Relaxed structures from a DFT study of one Ne atom in hydrogenated amorphous carbon (a-C:H) with 36% H (modelled as C96H54)

They can include metastable forms, forms that only their symmetry keeps from distorting, and reference structures, such as a clean host or a free molecule. Many lattices were held, and may come from another functional. Learned potentials proposed many of the starting structures, and made any amorphous part.

A cell of the film with one added Ne (96 C, 54 H and 1 Ne atoms), relaxed in r2SCAN+rVV10:
151
Lattice="10.2548 -0.0977 -0.2893 -0.0942 10.4037 0.2877 -0.2813 0.2827 10.4784" pbc="T T T"
C 7.509 5.34 -0.029
C 7.933 1.731 0.387
C 5.543 1.967 0.393
C 8.14 3.048 0.378
H 2.395 8.968 0.444
C 4.833 5.099 0.505
H 1.803 6.617 0.521
C 6.388 10.15 0.552
H 4.325 9.358 0.663
H 10.127 0.437 0.799
C 3.097 1.221 0.794
H 0.847 4.404 0.887
C 4.539 0.998 1.097
H 4.499 5.951 1.097
C 5.026 9.959 1.246
H 7.377 7.693 1.337
H 8.117 9.327 1.326
C 7.73 5.125 1.448
C 0.506 3.631 1.571
C 4.846 4.008 1.586
C 8.247 0.935 1.653
C 2.495 2.027 1.67
C 8.179 3.712 1.718
H 4.972 7.289 1.698
C 7.408 10.06 1.669
C 9.738 0.508 1.827
C 1.137 2.474 1.816
C 5.721 2.768 1.769
H 9.504 8.796 1.818
H 1.333 8.697 2.024
C 9.636 3.745 2.281
C 3.745 3.921 2.349
C 7.08 7.4 2.35
H 2.975 4.69 2.39
C 4.742 1.738 2.456
C 7.414 5.928 2.477
C 5.544 7.684 2.542
C 7.055 2.958 2.594
C 5.34 9.225 2.599
C 9.834 9.435 2.642
H 9.774 4.733 2.729
H 3.021 7.612 2.675
C 0.377 1.646 2.819
C 3.445 2.517 2.8
H 1.654 10.136 2.902
C 7.675 1.601 2.988
C 1.078 9.203 2.959
C 6.756 9.663 2.959
C 9.972 2.651 3.317
C 7.566 8.448 3.439
H 3.423 9.9 3.414
H 1.057 1.119 3.49
C 6.698 0.506 3.633
C 5.116 0.828 3.621
C 2.83 7.746 3.741
C 4.465 9.817 3.707
C 7.15 5.3 3.832
C 5.159 6.931 3.791
C 9.014 8.83 3.819
H 1.29 4.162 3.874
H 9.523 7.862 3.941
C 8.757 2.079 3.989
C 6.918 3.735 3.965
C 1.722 8.435 4.063
C 3.098 2.255 4.267
C 5.821 5.862 4.253
H 7.153 8.031 4.356
H 9.129 1.219 4.526
C 0.834 3.429 4.546
C 4.051 7.489 4.616
C 8.362 5.496 4.732
C 5.65 3.654 4.791
H 8.834 6.467 4.842
C 4.282 1.471 4.891
C 8.09 3.138 4.873
C 2.012 2.57 5.023
C 4.622 8.964 4.976
C 8.962 4.354 5.088
C 5.139 4.883 5.066
C 9.184 9.484 5.247
C 6.818 10.234 5.256
C 5.331 2.403 5.479
C 1.325 8.57 5.5
C 5.995 9.201 5.549
C 0.159 4.263 5.688
H 0.944 7.554 5.72
C 3.625 0.454 5.8
H 0.666 5.232 5.771
C 3.684 6.648 5.836
C 4.099 5.363 5.93
C 0.158 9.386 6.063
C 8.049 10.195 6.132
H 9.608 1.408 6.246
C 3.858 9.423 6.193
C 6.278 1.979 6.324
C 7.695 2.47 6.3
C 8.583 1.172 6.52
C 1.947 2.044 6.468
C 2.517 8.721 6.519
C 2.554 0.69 6.555
H 0.29 3.763 6.649
H 3.735 4.726 6.738
H 0.924 2.036 6.84
H 6.108 1.097 6.925
C 6.163 8.67 6.934
C 2.862 7.281 6.96
H 6.188 7.569 6.983
H 2.487 2.749 7.126
H 1.939 6.707 7.101
H 8.749 7.595 7.159
C 7.515 9.324 7.369
C 8.049 3.347 7.495
C 4.812 9.269 7.484
C 0.503 9.559 7.471
H 8.615 1.019 7.602
C 1.986 9.776 7.551
H 9.121 3.465 7.663
H 5.047 10.289 7.798
C 8.608 8.394 7.905
H 4.563 6.683 8.111
H 7.279 10.041 8.164
H 6.165 3.697 8.346
Ne -0.045 5.873 8.325
C 3.649 7.237 8.304
C 7.244 3.828 8.449
C -0.284 9.12 8.47
C 4.011 8.67 8.635
H 8.247 7.913 8.822
C 2.701 9.5 8.892
H 6.347 1.537 9.123
H 3.629 4.576 9.139
H 5.607 5.53 9.107
H 3.02 10.468 9.297
C 2.927 6.603 9.466
H 8.862 4.564 9.561
H 4.611 8.678 9.551
C 7.797 4.346 9.754
C 0.288 9.162 9.86
C 3.344 5.237 9.972
C 1.803 8.816 9.959
H 4.81 2.911 10.123
C 5.751 5.883 10.131
H 7.783 6.492 10.075
H 5.625 6.971 10.074
C 2.042 7.343 10.145
C 6.401 1.442 10.21
H 6.301 9.662 10.274
H 0.134 10.171 10.274
H 2.316 1.135 10.381
H 2.51 4.764 10.495
H -0.264 8.478 10.52

A cell of the film with one added Ne (96 C, 54 H and 1 Ne atoms), relaxed in r2SCAN+rVV10:
151
Lattice="10.2548 -0.0977 -0.2893 -0.0942 10.4037 0.2877 -0.2813 0.2827 10.4784" pbc="T T T"
C 7.51 5.342 -0.03
C 7.936 1.735 0.387
C 5.546 1.968 0.394
C 8.149 3.052 0.376
H 2.399 8.946 0.444
C 4.833 5.099 0.5
H 1.787 6.603 0.507
C 6.391 10.151 0.553
H 4.328 9.36 0.662
H 10.13 0.441 0.802
C 3.1 1.216 0.8
H 0.849 4.403 0.892
C 4.543 0.998 1.1
H 4.497 5.952 1.09
C 5.029 9.961 1.247
H 7.378 7.695 1.337
H 8.12 9.33 1.327
C 7.732 5.126 1.448
C 0.511 3.632 1.579
C 4.848 4.009 1.583
C 8.248 0.938 1.654
C 2.497 2.026 1.672
C 8.183 3.714 1.718
H 4.974 7.29 1.697
C 7.41 10.062 1.671
C 9.74 0.512 1.829
C 1.14 2.476 1.824
C 5.724 2.77 1.768
H 9.505 8.799 1.82
H 1.334 8.702 2.024
C 9.638 3.748 2.285
C 3.748 3.923 2.347
C 7.081 7.402 2.35
H 2.976 4.691 2.387
C 4.745 1.74 2.456
C 7.415 5.929 2.476
C 5.546 7.685 2.542
C 7.058 2.96 2.593
C 5.341 9.226 2.6
C 9.835 9.438 2.643
H 9.775 4.735 2.735
H 3.02 7.614 2.674
C 0.378 1.648 2.826
C 3.449 2.519 2.799
H 1.654 10.14 2.904
C 7.676 1.603 2.99
C 1.078 9.207 2.96
C 6.758 9.665 2.96
C 9.972 2.653 3.322
C 7.567 8.449 3.44
H 3.425 9.901 3.413
H 1.055 1.12 3.497
C 6.699 0.507 3.634
C 5.118 0.829 3.622
C 2.829 7.748 3.741
C 4.466 9.818 3.706
C 7.15 5.302 3.831
C 5.159 6.932 3.79
C 9.015 8.834 3.821
H 1.289 4.168 3.879
H 9.524 7.866 3.943
C 8.757 2.081 3.992
C 6.918 3.737 3.964
C 1.722 8.438 4.063
C 3.1 2.256 4.266
C 5.821 5.863 4.252
H 7.154 8.032 4.357
H 9.128 1.222 4.532
C 0.836 3.433 4.55
C 4.05 7.489 4.615
C 8.362 5.498 4.732
C 5.649 3.655 4.789
H 8.833 6.469 4.841
C 4.281 1.471 4.89
C 8.088 3.14 4.873
C 2.014 2.572 5.022
C 4.622 8.964 4.976
C 8.961 4.356 5.089
C 5.138 4.883 5.063
C 9.184 9.488 5.249
C 6.817 10.235 5.258
C 5.329 2.404 5.478
C 1.324 8.573 5.5
C 5.995 9.201 5.55
C 0.158 4.265 5.693
H 0.942 7.557 5.718
C 3.626 0.453 5.8
H 0.663 5.235 5.779
C 3.68 6.647 5.833
C 4.095 5.362 5.927
C 0.157 9.389 6.065
C 8.048 10.197 6.135
C 3.858 9.422 6.194
H 9.603 1.411 6.259
C 6.274 1.982 6.324
C 7.689 2.477 6.299
C 8.577 1.178 6.526
C 1.942 2.041 6.463
C 2.516 8.721 6.519
C 2.555 0.69 6.555
H 0.289 3.764 6.654
H 3.73 4.723 6.732
H 0.916 2.025 6.818
H 6.105 1.099 6.924
C 6.164 8.667 6.934
C 2.858 7.28 6.957
H 6.188 7.566 6.981
H 2.467 2.749 7.131
H 1.932 6.708 7.103
H 8.758 7.582 7.173
C 7.517 9.319 7.37
C 8.036 3.368 7.484
C 4.812 9.265 7.485
C 0.503 9.561 7.473
H 8.6 1.025 7.609
H 9.103 3.535 7.625
C 1.986 9.776 7.552
H 5.047 10.284 7.801
C 8.611 8.39 7.909
H 4.56 6.677 8.107
H 7.281 10.033 8.167
C 3.646 7.232 8.301
H 6.16 3.656 8.378
C 7.236 3.822 8.454
C -0.284 9.122 8.472
C 4.01 8.665 8.635
H 8.248 7.918 8.83
C 2.7 9.495 8.893
H 6.349 1.536 9.123
H 3.632 4.568 9.136
H 5.611 5.525 9.104
Ne 0.491 2.344 9.247
H 3.018 10.46 9.303
H 8.864 4.577 9.541
C 2.92 6.592 9.457
H 4.609 8.671 9.552
C 7.801 4.351 9.75
C 0.288 9.16 9.862
C 3.345 5.229 9.966
C 1.8 8.805 9.956
H 4.811 2.91 10.124
C 5.752 5.881 10.127
H 7.782 6.496 10.076
H 5.625 6.969 10.067
C 2.029 7.329 10.132
C 6.404 1.444 10.21
H 6.304 9.663 10.275
H 0.139 10.168 10.28
H 2.321 1.115 10.393
H 2.513 4.754 10.492
H -0.266 8.476 10.521

A cell of the film with one added Ne (96 C, 54 H and 1 Ne atoms), relaxed in r2SCAN+rVV10:
151
Lattice="10.2548 -0.0977 -0.2893 -0.0942 10.4037 0.2877 -0.2813 0.2827 10.4784" pbc="T T T"
C 7.509 5.342 -0.026
C 7.932 1.734 0.386
C 5.542 1.967 0.393
C 8.144 3.051 0.376
H 2.405 8.932 0.439
C 4.832 5.096 0.498
H 1.803 6.585 0.489
C 6.389 10.15 0.552
H 4.327 9.357 0.66
H 10.13 0.448 0.801
C 3.093 1.222 0.796
H 0.842 4.41 0.895
C 4.537 0.998 1.097
H 4.489 5.948 1.086
C 5.027 9.959 1.245
H 7.379 7.688 1.335
H 8.121 9.328 1.326
C 7.721 5.12 1.45
C 0.504 3.64 1.581
C 4.846 4.008 1.583
C 8.246 0.938 1.653
C 2.492 2.03 1.672
C 8.175 3.71 1.719
H 4.975 7.288 1.694
C 7.41 10.06 1.669
C 9.739 0.518 1.828
C 1.135 2.482 1.823
C 5.719 2.767 1.769
H 9.527 8.812 1.817
Ne 0.108 6.701 1.987
H 1.387 8.814 2.024
C 9.629 3.746 2.289
C 3.746 3.923 2.347
C 7.08 7.398 2.348
H 2.975 4.692 2.388
C 4.74 1.738 2.455
C 7.407 5.924 2.477
C 5.545 7.683 2.54
C 7.053 2.956 2.594
C 5.341 9.224 2.598
C 9.841 9.449 2.646
H 3.02 7.628 2.666
C 0.373 1.655 2.824
C 3.445 2.519 2.8
H 9.755 4.722 2.754
C 7.673 1.6 2.99
C 1.089 9.246 2.984
C 6.757 9.662 2.958
H 1.648 10.189 3.009
C 9.967 2.654 3.322
C 7.569 8.447 3.437
H 3.425 9.897 3.409
H 1.049 1.133 3.499
C 6.697 0.504 3.633
C 5.115 0.827 3.62
C 2.827 7.75 3.734
C 4.465 9.815 3.704
C 7.146 5.298 3.833
C 5.156 6.929 3.787
C 9.017 8.834 3.817
H 1.285 4.167 3.882
H 9.529 7.868 3.937
C 8.754 2.079 3.992
C 6.915 3.733 3.966
C 1.721 8.439 4.062
C 3.096 2.255 4.268
C 5.817 5.86 4.251
H 7.158 8.03 4.355
H 9.125 1.218 4.53
C 0.83 3.432 4.553
C 4.047 7.486 4.609
C 8.358 5.495 4.732
C 5.646 3.652 4.791
H 8.83 6.467 4.841
C 4.28 1.469 4.89
C 8.086 3.138 4.876
C 2.01 2.57 5.025
C 4.621 8.961 4.973
C 8.957 4.354 5.092
C 5.133 4.88 5.061
C 9.184 9.483 5.247
C 6.817 10.231 5.256
C 5.328 2.401 5.48
C 1.324 8.566 5.499
C 5.995 9.197 5.546
C 0.153 4.263 5.697
H 0.944 7.549 5.717
C 3.625 0.45 5.798
H 0.66 5.231 5.786
C 3.675 6.644 5.826
C 4.088 5.359 5.921
C 0.158 9.382 6.063
C 8.049 10.191 6.132
C 3.858 9.419 6.19
H 9.605 1.406 6.253
C 6.274 1.978 6.326
C 7.691 2.47 6.302
C 8.579 1.17 6.523
C 1.946 2.041 6.47
C 2.516 8.718 6.516
C 2.555 0.686 6.555
H 0.282 3.759 6.656
H 3.722 4.722 6.728
H 0.924 2.032 6.842
H 6.105 1.095 6.925
C 6.164 8.663 6.93
C 2.859 7.278 6.953
H 6.187 7.562 6.978
H 2.486 2.745 7.129
H 1.934 6.706 7.104
H 8.759 7.576 7.173
C 7.517 9.314 7.367
C 8.045 3.35 7.495
C 4.813 9.263 7.481
C 0.504 9.556 7.47
C 1.987 9.772 7.55
H 8.607 1.016 7.606
H 9.116 3.481 7.658
H 5.049 10.282 7.796
C 8.612 8.386 7.908
H 4.569 6.678 8.094
H 7.281 10.029 8.164
C 3.654 7.228 8.292
H 6.163 3.69 8.358
C 7.242 3.829 8.452
C -0.283 9.118 8.47
C 4.013 8.662 8.63
H 8.249 7.915 8.83
C 2.702 9.49 8.889
H 6.346 1.537 9.122
H 3.646 4.562 9.129
H 5.612 5.538 9.104
H 3.019 10.455 9.301
C 2.93 6.586 9.444
H 8.865 4.578 9.549
H 4.612 8.668 9.546
C 7.801 4.351 9.753
C 1.803 8.796 9.949
C 0.293 9.161 9.858
C 3.351 5.223 9.957
H 4.81 2.911 10.123
C 5.752 5.886 10.13
H 7.785 6.497 10.086
H 5.626 6.974 10.078
C 2.035 7.32 10.117
C 6.401 1.443 10.209
H 6.302 9.662 10.273
H 0.155 10.174 10.268
H 2.311 1.134 10.384
H 2.516 4.747 10.477
H -0.265 8.488 10.52

A cell of the film with one added Ne (96 C, 54 H and 1 Ne atoms), relaxed in r2SCAN+rVV10:
151
Lattice="10.2548 -0.0977 -0.2893 -0.0942 10.4037 0.2877 -0.2813 0.2827 10.4784" pbc="T T T"
C 7.517 5.347 -0.026
C 7.945 1.74 0.393
C 5.565 1.985 0.414
C 8.156 3.057 0.381
H 2.391 8.94 0.438
C 4.841 5.103 0.506
H 1.789 6.595 0.509
C 6.393 10.162 0.553
H 4.327 9.376 0.658
H 10.13 0.444 0.8
C 3.107 1.236 0.795
H 0.856 4.411 0.894
C 4.549 1.014 1.1
H 4.503 5.955 1.093
C 5.031 9.972 1.245
H 7.378 7.695 1.336
H 8.119 9.334 1.327
C 7.735 5.13 1.452
C 0.513 3.638 1.575
C 4.858 4.016 1.594
C 8.252 0.942 1.659
C 2.502 2.037 1.673
C 8.186 3.719 1.722
H 4.973 7.293 1.696
C 7.411 10.067 1.672
C 9.742 0.514 1.829
C 1.142 2.48 1.82
C 5.734 2.775 1.787
H 9.506 8.804 1.815
H 1.335 8.706 2.02
C 9.642 3.752 2.284
C 7.08 7.404 2.349
C 3.754 3.93 2.352
H 2.981 4.697 2.386
C 4.747 1.746 2.463
C 7.418 5.933 2.48
C 5.545 7.688 2.541
C 7.065 2.963 2.604
C 5.341 9.23 2.597
C 9.836 9.44 2.641
H 9.78 4.74 2.734
H 3.022 7.616 2.67
C 0.381 1.652 2.822
C 3.452 2.527 2.804
H 1.655 10.141 2.905
C 7.681 1.604 2.996
C 1.079 9.207 2.958
C 6.757 9.668 2.959
C 9.976 2.658 3.319
C 7.566 8.451 3.437
H 3.423 9.903 3.41
H 1.059 1.124 3.492
C 6.698 0.507 3.637
C 5.116 0.829 3.624
C 2.828 7.746 3.736
C 4.464 9.819 3.704
C 7.155 5.305 3.836
C 5.159 6.932 3.789
C 9.013 8.832 3.815
H 1.294 4.173 3.873
H 9.522 7.863 3.934
C 8.764 2.083 3.995
C 6.926 3.739 3.972
C 1.72 8.434 4.058
C 3.1 2.259 4.267
C 5.824 5.865 4.254
H 7.154 8.034 4.354
H 9.139 1.225 4.534
C 0.838 3.437 4.543
C 4.048 7.487 4.612
C 8.367 5.501 4.736
C 5.654 3.655 4.792
H 8.84 6.472 4.845
C 4.279 1.47 4.893
C 8.097 3.142 4.88
C 2.006 2.568 5.013
C 4.617 8.963 4.974
C 8.967 4.359 5.093
C 5.14 4.882 5.063
C 9.18 9.48 5.245
C 6.814 10.23 5.258
C 5.334 2.402 5.477
C 1.32 8.562 5.495
C 5.989 9.198 5.547
C 0.165 4.267 5.691
H 0.942 7.545 5.711
C 3.614 0.45 5.795
H 0.672 5.236 5.778
C 3.678 6.643 5.831
C 4.094 5.359 5.923
C 0.152 9.375 6.062
C 8.044 10.187 6.133
C 3.852 9.419 6.191
H 9.599 1.392 6.259
C 6.281 1.98 6.322
C 7.698 2.47 6.303
C 1.897 2.016 6.439
C 2.534 0.679 6.54
C 8.573 1.164 6.525
C 2.511 8.713 6.516
H 0.856 1.966 6.749
H 0.298 3.763 6.65
H 3.727 4.718 6.727
H 6.111 1.101 6.926
C 6.156 8.661 6.93
C 2.856 7.274 6.956
H 6.176 7.56 6.974
H 2.355 2.74 7.131
H 1.931 6.7 7.102
H 8.748 7.567 7.167
C 7.511 9.307 7.366
C 8.056 3.346 7.498
C 4.806 9.263 7.482
C 0.495 9.544 7.47
C 1.977 9.765 7.546
H 8.597 1.01 7.608
H 9.129 3.466 7.663
H 5.047 10.281 7.796
C 8.603 8.375 7.904
H 4.56 6.676 8.106
H 7.277 10.021 8.165
C 3.645 7.228 8.3
Ne 4.096 2.133 8.353
H 6.176 3.707 8.353
C 7.255 3.833 8.452
C -0.292 9.104 8.468
C 4.004 8.663 8.633
H 8.239 7.902 8.824
C 2.69 9.487 8.888
H 6.358 1.557 9.132
H 3.647 4.571 9.14
H 5.616 5.532 9.108
H 3 10.45 9.304
C 2.923 6.588 9.459
H 8.876 4.584 9.553
H 4.603 8.673 9.55
C 7.813 4.356 9.755
C 0.28 9.149 9.858
C 3.354 5.228 9.971
C 1.792 8.796 9.952
C 5.759 5.887 10.132
H 7.789 6.502 10.083
H 5.632 6.974 10.072
C 2.027 7.322 10.131
C 6.412 1.456 10.218
H 4.854 2.955 10.165
H 6.305 9.675 10.272
H 0.13 10.159 10.271
H 2.324 1.144 10.384
H 2.524 4.748 10.494
H -0.273 8.468 10.52

A cell of the film with one added Ne (96 C, 54 H and 1 Ne atoms), relaxed in r2SCAN+rVV10:
151
Lattice="10.2548 -0.0977 -0.2893 -0.0942 10.4037 0.2877 -0.2813 0.2827 10.4784" pbc="T T T"
C 7.499 5.349 -0.037
C 7.921 1.742 0.376
C 5.531 1.975 0.382
C 8.134 3.058 0.366
H 2.393 8.939 0.428
C 4.821 5.104 0.487
H 1.79 6.593 0.478
C 6.378 10.158 0.541
H 4.316 9.365 0.649
H 10.119 0.455 0.791
C 3.082 1.23 0.785
H 0.832 4.419 0.886
C 4.526 1.006 1.087
H 4.478 5.956 1.075
C 5.016 9.967 1.234
H 7.368 7.697 1.325
H 8.111 9.336 1.316
C 7.711 5.128 1.44
C 8.235 0.946 1.642
C 0.493 3.648 1.571
C 4.835 4.016 1.572
C 2.481 2.038 1.661
C 8.164 3.718 1.709
H 4.964 7.295 1.683
C 7.399 10.068 1.658
C 9.728 0.526 1.818
C 1.124 2.49 1.812
C 5.708 2.775 1.758
H 9.515 8.82 1.806
Ne 0.113 6.709 2.025
H 1.374 8.82 2.014
C 9.618 3.753 2.279
C 3.735 3.931 2.337
C 7.069 7.406 2.338
C 4.729 1.746 2.445
H 2.965 4.7 2.377
C 7.396 5.932 2.467
C 5.534 7.691 2.529
C 7.042 2.964 2.584
C 5.33 9.232 2.587
C 9.83 9.457 2.635
H 9.744 4.729 2.744
H 3.008 7.637 2.655
C 0.362 1.663 2.814
C 3.434 2.526 2.79
C 6.746 9.67 2.947
C 7.662 1.608 2.979
C 1.078 9.254 2.973
H 1.637 10.198 2.995
C 9.956 2.661 3.312
C 7.558 8.455 3.426
H 3.414 9.905 3.398
H 1.038 1.14 3.489
C 6.686 0.512 3.622
C 5.104 0.834 3.609
C 2.816 7.759 3.723
C 4.454 9.823 3.693
C 7.135 5.306 3.822
C 5.145 6.936 3.776
C 9.006 8.842 3.806
H 1.273 4.175 3.872
H 9.517 7.876 3.927
C 8.743 2.086 3.982
C 6.904 3.741 3.956
C 1.71 8.449 4.051
C 5.806 5.868 4.24
C 3.085 2.263 4.257
H 7.147 8.038 4.344
H 9.114 1.226 4.519
C 0.819 3.439 4.542
C 4.035 7.493 4.598
C 8.347 5.503 4.722
C 5.635 3.66 4.78
H 8.819 6.475 4.831
C 4.269 1.476 4.88
C 8.075 3.145 4.866
C 1.999 2.578 5.015
C 4.61 8.969 4.962
C 8.946 4.362 5.081
C 5.122 4.887 5.05
C 9.173 9.491 5.236
C 6.806 10.239 5.245
C 5.317 2.409 5.469
C 1.313 8.574 5.488
C 5.984 9.205 5.535
C 0.142 4.27 5.686
H 0.933 7.557 5.705
C 3.613 0.458 5.788
H 0.648 5.24 5.775
C 3.664 6.651 5.815
C 4.077 5.367 5.911
C 0.146 9.39 6.053
C 8.037 10.199 6.122
H 9.594 1.413 6.243
C 3.846 9.427 6.179
C 6.263 1.986 6.316
C 7.681 2.478 6.292
C 2.543 0.694 6.544
C 8.568 1.178 6.512
C 1.935 2.048 6.459
C 2.505 8.725 6.506
H 0.271 3.767 6.646
H 3.712 4.729 6.717
H 0.913 2.039 6.831
H 6.094 1.103 6.915
C 2.848 7.285 6.942
C 6.153 8.671 6.919
H 6.175 7.57 6.967
H 2.475 2.752 7.118
H 1.922 6.713 7.093
H 8.747 7.584 7.161
C 7.506 9.321 7.355
C 8.034 3.358 7.484
C 4.802 9.27 7.47
C 0.492 9.563 7.46
C 1.976 9.779 7.539
H 8.596 1.024 7.595
H 9.106 3.488 7.647
H 5.038 10.29 7.785
C 8.6 8.394 7.897
H 4.557 6.685 8.083
H 7.269 10.036 8.152
H 6.153 3.698 8.347
C 3.642 7.236 8.281
C 7.232 3.836 8.441
C -0.294 9.126 8.459
C 4.001 8.669 8.619
H 8.236 7.923 8.818
C 2.691 9.497 8.879
H 6.335 1.544 9.112
H 3.635 4.57 9.118
H 5.602 5.544 9.093
H 3.008 10.462 9.291
C 2.918 6.593 9.434
H 8.855 4.586 9.539
H 4.601 8.675 9.536
C 7.791 4.359 9.742
C 0.282 9.17 9.848
C 3.34 5.23 9.946
C 1.792 8.804 9.939
H 4.799 2.919 10.112
C 5.742 5.893 10.119
H 7.774 6.504 10.075
H 5.615 6.981 10.066
C 2.023 7.327 10.107
C 6.389 1.451 10.199
H 6.291 9.67 10.263
H 0.146 10.185 10.255
H 2.3 1.142 10.373
H 2.505 4.755 10.466
H -0.277 8.5 10.513

A cell of the film with one added Ne (96 C, 54 H and 1 Ne atoms), relaxed in r2SCAN+rVV10:
151
Lattice="10.2548 -0.0977 -0.2893 -0.0942 10.4037 0.2877 -0.2813 0.2827 10.4784" pbc="T T T"
C 7.523 5.349 -0.008
C 7.922 1.749 0.414
C 5.536 1.994 0.422
C 8.147 3.062 0.404
H 2.33 8.94 0.424
C 4.846 5.103 0.516
H 1.877 6.575 0.54
C 6.364 10.18 0.583
H 4.308 9.389 0.686
H 10.117 0.474 0.798
C 3.091 1.247 0.822
H 0.855 4.435 0.932
C 4.53 1.025 1.127
H 4.484 5.958 1.088
C 5.009 9.987 1.275
H 7.359 7.703 1.366
H 8.095 9.35 1.378
C 7.736 5.139 1.472
C 0.508 3.656 1.606
C 4.854 4.028 1.613
C 8.237 0.952 1.677
C 2.493 2.055 1.697
C 8.182 3.726 1.745
H 4.97 7.301 1.716
C 7.387 10.083 1.697
C 9.733 0.527 1.831
C 1.135 2.497 1.843
C 5.722 2.787 1.799
H 9.497 8.816 1.797
H 1.316 8.679 2.005
C 9.636 3.761 2.313
C 3.749 3.947 2.372
H 2.979 4.717 2.404
C 7.072 7.415 2.373
C 4.739 1.76 2.483
C 7.412 5.941 2.499
C 7.057 2.972 2.622
C 5.539 7.699 2.562
C 5.327 9.242 2.621
C 9.833 9.448 2.624
H 3.023 7.601 2.664
C 0.373 1.659 2.837
C 3.445 2.543 2.827
H 9.769 4.746 2.768
H 1.655 10.139 2.843
C 1.077 9.209 2.931
C 7.674 1.614 3.017
C 6.743 9.681 2.983
C 9.971 2.662 3.344
H 3.414 9.925 3.437
H 1.053 1.123 3.501
C 7.565 8.466 3.453
C 5.112 0.845 3.645
C 6.691 0.521 3.658
C 2.831 7.755 3.727
C 4.455 9.836 3.727
C 5.156 6.942 3.805
C 9.02 8.851 3.808
H 1.29 4.173 3.906
C 7.151 5.313 3.855
H 9.527 7.882 3.936
C 8.758 2.091 4.018
C 6.919 3.747 3.993
C 1.732 8.459 4.041
C 3.098 2.27 4.293
C 5.819 5.876 4.272
H 7.171 8.045 4.376
H 9.132 1.236 4.562
C 0.834 3.438 4.575
C 4.041 7.499 4.617
C 8.366 5.505 4.749
C 5.65 3.667 4.814
H 8.85 6.472 4.839
C 4.284 1.486 4.914
C 8.089 3.148 4.904
C 2.01 2.577 5.05
C 4.617 8.975 4.984
C 8.96 4.364 5.117
C 5.131 4.894 5.076
C 9.205 9.525 5.221
C 6.815 10.234 5.272
C 5.331 2.417 5.502
C 1.343 8.612 5.477
C 5.994 9.198 5.549
C 0.157 4.27 5.719
H 0.939 7.605 5.702
C 3.641 0.467 5.826
H 0.666 5.238 5.808
C 3.66 6.653 5.825
C 4.075 5.369 5.923
C 0.187 9.446 6.027
C 8.055 10.182 6.131
C 3.871 9.432 6.208
H 9.598 1.384 6.329
C 6.273 1.988 6.349
C 7.692 2.471 6.326
C 1.947 2.047 6.492
C 2.527 8.738 6.516
C 2.57 0.699 6.582
C 8.559 1.155 6.554
H 0.284 3.766 6.679
H 3.703 4.731 6.727
H 8.889 7.646 6.743
H 6.102 1.103 6.945
H 0.922 2.025 6.858
H 6.162 7.528 6.933
C 6.172 8.63 6.914
C 2.849 7.29 6.951
H 1.915 6.733 7.102
H 2.473 2.758 7.155
C 7.565 9.214 7.326
C 0.519 9.561 7.446
C 8.052 3.344 7.523
C 4.833 9.251 7.492
H 8.539 0.988 7.635
C 1.996 9.783 7.556
H 9.124 3.462 7.691
C 8.687 8.219 7.66
H 5.091 10.262 7.815
H 4.57 6.671 8.069
H 7.409 9.861 8.196
C 3.656 7.22 8.285
H 6.17 3.708 8.376
H 8.362 7.483 8.398
C -0.259 8.979 8.376
C 7.249 3.833 8.475
C 4.02 8.65 8.634
C 2.703 9.475 8.893
H 3.703 4.55 9.134
H 5.627 5.573 9.123
H 6.332 1.559 9.151
H 3.015 10.432 9.326
C 2.958 6.564 9.446
H 8.873 4.577 9.574
H 4.609 8.65 9.558
C 7.808 4.356 9.777
C 0.267 8.959 9.788
C 1.801 8.757 9.936
C 3.387 5.205 9.959
H 7.804 6.489 10.093
H 5.645 6.993 10.119
C 2.091 7.3 10.148
Ne 7.96 8.654 10.099
C 6.387 1.468 10.238
H 4.803 2.94 10.156
C 5.769 5.904 10.154
H 6.236 9.705 10.296
H -0.021 9.902 10.282
H 2.308 1.154 10.411
H -0.204 8.158 10.367
H 2.549 4.718 10.464
